Relaxed structures from a DFT study of CpH adsorbed on Si-terminated IrSi(011) (axes b < a < c)

They can include metastable forms and reference structures, such as a clean host or a free molecule. Learned potentials proposed many of the starting structures, and made any amorphous part.

A slab (C5H6Ir48Si48), relaxed in rev-vdW-DF2 with the first 48 atoms held:
107
Lattice="13.176 0 0 -5.5698 11.9409 0 0 0 25" pbc="T T F"
Si 6.923 2.416 6
Si -0.296 2.818 6
Si 2.237 5.401 6
Si 8.194 5.803 6
Si -2.449 8.386 6
Si 3.507 8.788 6
Si 6.04 11.371 6
Si -1.179 11.774 6
Ir 0.398 0.6 6.788
Ir 4.62 2.107 6.788
Ir 8.888 3.585 6.788
Ir -0.066 5.092 6.788
Ir 4.201 6.571 6.788
Ir 8.423 8.078 6.788
Ir -0.485 9.556 6.788
Ir 3.737 11.063 6.788
Ir 6.696 0.194 7.05
Ir 10.963 1.672 7.05
Ir 2.009 3.179 7.05
Ir 6.277 4.657 7.05
Ir -2.677 6.164 7.05
Ir 1.59 7.643 7.05
Ir 5.812 9.15 7.05
Ir -3.096 10.628 7.05
Si 2.703 0.961 7.837
Si 8.66 1.364 7.837
Si 11.193 3.947 7.837
Si 3.973 4.349 7.837
Si 6.506 6.932 7.837
Si -0.713 7.334 7.837
Si 1.82 9.917 7.837
Si 7.777 10.319 7.837
Si 12.434 0.724 8.916
Si 5.215 1.126 8.916
Si 7.747 3.709 8.916
Si 0.528 4.111 8.916
Si 3.061 6.694 8.916
Si 9.018 7.096 8.916
Si -1.625 9.68 8.916
Si 4.331 10.082 8.916
Ir 10.131 0.415 9.704
Ir 1.222 1.894 9.704
Ir 5.444 3.401 9.704
Ir 9.712 4.879 9.704
Ir 0.758 6.386 9.704
Ir 5.025 7.864 9.704
Ir -3.929 9.371 9.704
Ir 0.339 10.849 9.704
Ir 7.523 1.502 9.908
Ir -1.377 2.98 9.916
Ir 2.834 4.484 9.908
Ir 7.116 5.959 9.911
Ir -1.842 7.488 9.941
Ir 2.435 8.949 9.886
Ir 6.635 10.456 9.904
Ir -2.257 11.927 9.898
Si 3.516 2.262 10.726
Si 9.507 2.646 10.745
Si 4.821 5.627 10.722
Si 7.307 8.238 10.728
Si 0.137 8.644 10.718
Si 2.617 11.227 10.727
Si -4.569 11.617 10.72
Si -1.178 5.255 10.764
Si 0.083 2.13 11.887
Si 6.136 2.445 11.88
Si 8.597 5.088 11.888
Si 1.409 5.449 11.899
Si 3.9 8.062 11.854
Si -3.29 8.4 11.858
Si -0.758 10.992 11.917
Si 5.246 11.441 11.882
Ir 1.577 7.802 12.449
Ir -3.125 10.77 12.507
Ir 6.834 0.214 12.564
Ir 10.961 1.83 12.603
Ir 2.161 3.235 12.563
Ir 6.276 4.796 12.565
Ir -2.547 6.185 12.585
Ir 5.947 9.21 12.564
Ir 3.312 10.239 12.747
Ir 4.194 1.282 12.77
Ir 8.357 2.844 12.794
Ir -0.49 4.319 12.811
Ir 3.663 5.826 12.771
Ir 7.974 7.279 12.789
Ir -1.108 8.741 12.769
Ir 7.471 11.818 12.79
Si 9.066 0.586 13.401
Si 1.857 1.024 13.381
Si 4.405 3.577 13.393
Si 10.335 4.013 13.444
Si 5.636 6.989 13.4
Si 8.187 9.573 13.396
Si -0.202 6.591 13.63
Si 1.061 9.894 13.581
C -1.053 9.44 14.996
H -1.731 10.295 15.018
C -1.484 8.113 15.127
H -2.53 7.808 15.165
C 0.417 9.573 15.355
C -0.332 7.201 15.458
H 1.79 7.834 15.605
C 0.789 8.168 15.918
H 0.62 10.391 16.06
H -0.574 6.403 16.173
H 0.782 8.22 17.02

A slab (C5H6Ir48Si48), relaxed in rev-vdW-DF2 with the first 48 atoms held:
107
Lattice="13.176 0 0 -5.5698 11.9409 0 0 0 25" pbc="T T F"
Si 6.923 2.416 6
Si -0.296 2.818 6
Si 2.237 5.401 6
Si 8.194 5.803 6
Si -2.449 8.386 6
Si 3.507 8.788 6
Si 6.04 11.371 6
Si -1.179 11.774 6
Ir 0.398 0.6 6.788
Ir 4.62 2.107 6.788
Ir 8.888 3.585 6.788
Ir -0.066 5.092 6.788
Ir 4.201 6.571 6.788
Ir 8.423 8.078 6.788
Ir -0.485 9.556 6.788
Ir 3.737 11.063 6.788
Ir 6.696 0.194 7.05
Ir 10.963 1.672 7.05
Ir 2.009 3.179 7.05
Ir 6.277 4.657 7.05
Ir -2.677 6.164 7.05
Ir 1.59 7.643 7.05
Ir 5.812 9.15 7.05
Ir -3.096 10.628 7.05
Si 2.703 0.961 7.837
Si 8.66 1.364 7.837
Si 11.193 3.947 7.837
Si 3.973 4.349 7.837
Si 6.506 6.932 7.837
Si -0.713 7.334 7.837
Si 1.82 9.917 7.837
Si 7.777 10.319 7.837
Si 12.434 0.724 8.916
Si 5.215 1.126 8.916
Si 7.747 3.709 8.916
Si 0.528 4.111 8.916
Si 3.061 6.694 8.916
Si 9.018 7.096 8.916
Si -1.625 9.68 8.916
Si 4.331 10.082 8.916
Ir 10.131 0.415 9.704
Ir 1.222 1.894 9.704
Ir 5.444 3.401 9.704
Ir 9.712 4.879 9.704
Ir 0.758 6.386 9.704
Ir 5.025 7.864 9.704
Ir -3.929 9.371 9.704
Ir 0.339 10.849 9.704
Ir 7.526 1.503 9.911
Ir -1.377 2.979 9.908
Ir 2.838 4.492 9.909
Ir 7.125 5.963 9.909
Ir 2.434 8.949 9.91
Ir 6.641 10.461 9.912
Ir -2.257 11.932 9.912
Ir -1.853 7.474 9.971
Si 3.522 2.269 10.739
Si 9.507 2.656 10.746
Si -1.204 5.279 10.746
Si 4.825 5.636 10.732
Si 7.31 8.25 10.724
Si 0.176 8.606 10.735
Si -4.544 11.6 10.745
Si 2.628 11.229 10.756
Si 0.119 2.117 11.864
Si 6.166 2.493 11.887
Si 8.688 5.113 11.92
Si 1.439 5.506 11.893
Si 3.912 8.115 11.884
Si -3.232 8.486 11.856
Si -0.754 11.1 11.891
Si 5.257 11.436 11.887
Ir 10.99 1.823 12.547
Ir 6.863 0.292 12.61
Ir 2.161 3.275 12.557
Ir 6.324 4.832 12.564
Ir 1.622 7.808 12.607
Ir 5.963 9.237 12.593
Ir -3.061 10.803 12.602
Ir -0.503 4.306 12.703
Ir -0.971 8.837 12.738
Ir 4.208 1.351 12.807
Ir 8.414 2.898 12.804
Ir 3.696 5.855 12.795
Ir -2.543 6.344 12.758
Ir 7.988 7.326 12.769
Ir 3.317 10.299 12.814
Ir 7.506 11.832 12.805
Si 9.118 0.644 13.42
Si 1.876 1.063 13.407
Si 4.431 3.633 13.392
Si 5.664 7.016 13.402
Si 8.22 9.599 13.406
Si 0.977 9.994 13.425
Si 10.46 3.932 13.641
Si -0.195 6.543 13.628
C 9.954 5.977 14.962
H 8.88 6.177 14.999
C -2.243 6.989 14.977
H -2.484 8.054 15.03
C 10.522 4.649 15.41
C -0.899 6.436 15.419
H -0.472 4.269 15.684
C -1.236 5.014 15.951
H 9.89 4.131 16.143
H -0.386 7.077 16.15
H -1.287 5.049 17.053

A slab (C5H6Ir48Si48), relaxed in rev-vdW-DF2 with the first 48 atoms held:
107
Lattice="13.176 0 0 -5.5698 11.9409 0 0 0 25" pbc="T T F"
Si 6.923 2.416 6
Si -0.296 2.818 6
Si 2.237 5.401 6
Si 8.194 5.803 6
Si -2.449 8.386 6
Si 3.507 8.788 6
Si 6.04 11.371 6
Si -1.179 11.774 6
Ir 0.398 0.6 6.788
Ir 4.62 2.107 6.788
Ir 8.888 3.585 6.788
Ir -0.066 5.092 6.788
Ir 4.201 6.571 6.788
Ir 8.423 8.078 6.788
Ir -0.485 9.556 6.788
Ir 3.737 11.063 6.788
Ir 6.696 0.194 7.05
Ir 10.963 1.672 7.05
Ir 2.009 3.179 7.05
Ir 6.277 4.657 7.05
Ir -2.677 6.164 7.05
Ir 1.59 7.643 7.05
Ir 5.812 9.15 7.05
Ir -3.096 10.628 7.05
Si 2.703 0.961 7.837
Si 8.66 1.364 7.837
Si 11.193 3.947 7.837
Si 3.973 4.349 7.837
Si 6.506 6.932 7.837
Si -0.713 7.334 7.837
Si 1.82 9.917 7.837
Si 7.777 10.319 7.837
Si 12.434 0.724 8.916
Si 5.215 1.126 8.916
Si 7.747 3.709 8.916
Si 0.528 4.111 8.916
Si 3.061 6.694 8.916
Si 9.018 7.096 8.916
Si -1.625 9.68 8.916
Si 4.331 10.082 8.916
Ir 10.131 0.415 9.704
Ir 1.222 1.894 9.704
Ir 5.444 3.401 9.704
Ir 9.712 4.879 9.704
Ir 0.758 6.386 9.704
Ir 5.025 7.864 9.704
Ir -3.929 9.371 9.704
Ir 0.339 10.849 9.704
Ir 7.515 1.487 9.903
Ir 2.829 4.481 9.906
Ir 7.116 5.959 9.902
Ir -1.86 7.478 9.944
Ir 2.438 8.949 9.889
Ir 6.635 10.445 9.916
Ir -2.262 11.923 9.899
Ir -1.348 3.016 9.972
Si 3.514 2.256 10.729
Si 9.499 2.653 10.69
Si 4.814 5.632 10.71
Si 7.311 8.227 10.742
Si 0.159 8.622 10.668
Si 2.623 11.218 10.744
Si -4.554 11.591 10.717
Si -1.201 5.3 10.755
Si 0.081 2.018 11.861
Si 6.091 2.423 11.867
Si 8.613 5.051 11.905
Si 1.376 5.409 11.907
Si 3.912 8.063 11.869
Si -3.286 8.384 11.868
Si -0.788 11.076 11.871
Si 5.228 11.352 11.883
Ir 10.915 1.739 12.471
Ir 2.135 3.192 12.543
Ir 6.265 4.778 12.524
Ir 1.592 7.774 12.48
Ir -3.1 10.742 12.536
Ir 6.827 0.22 12.592
Ir 5.954 9.167 12.607
Ir 8.319 2.795 12.703
Ir -0.552 4.136 12.745
Ir -2.539 6.182 12.662
Ir -1.043 8.797 12.658
Ir 4.172 1.294 12.8
Ir 3.645 5.807 12.756
Ir 7.979 7.241 12.797
Ir 3.287 10.23 12.786
Ir 7.473 11.754 12.778
Si 9.081 0.578 13.414
Si 1.841 0.981 13.407
Si 4.383 3.587 13.387
Si -0.275 6.663 13.45
Si 5.628 6.949 13.408
Si 8.208 9.527 13.417
Si 0.933 9.925 13.388
Si 10.277 3.891 13.525
C -0.293 4.549 14.909
C -2.262 5.91 14.895
C -0.731 5.998 15.112
H 0.756 4.347 15.156
C 10.526 4.459 15.292
H -2.856 6.711 15.348
H 11.846 2.686 15.552
C -1.335 3.775 15.717
H 9.687 4.372 15.993
H -0.427 6.451 16.07
H -1.127 3.959 16.792
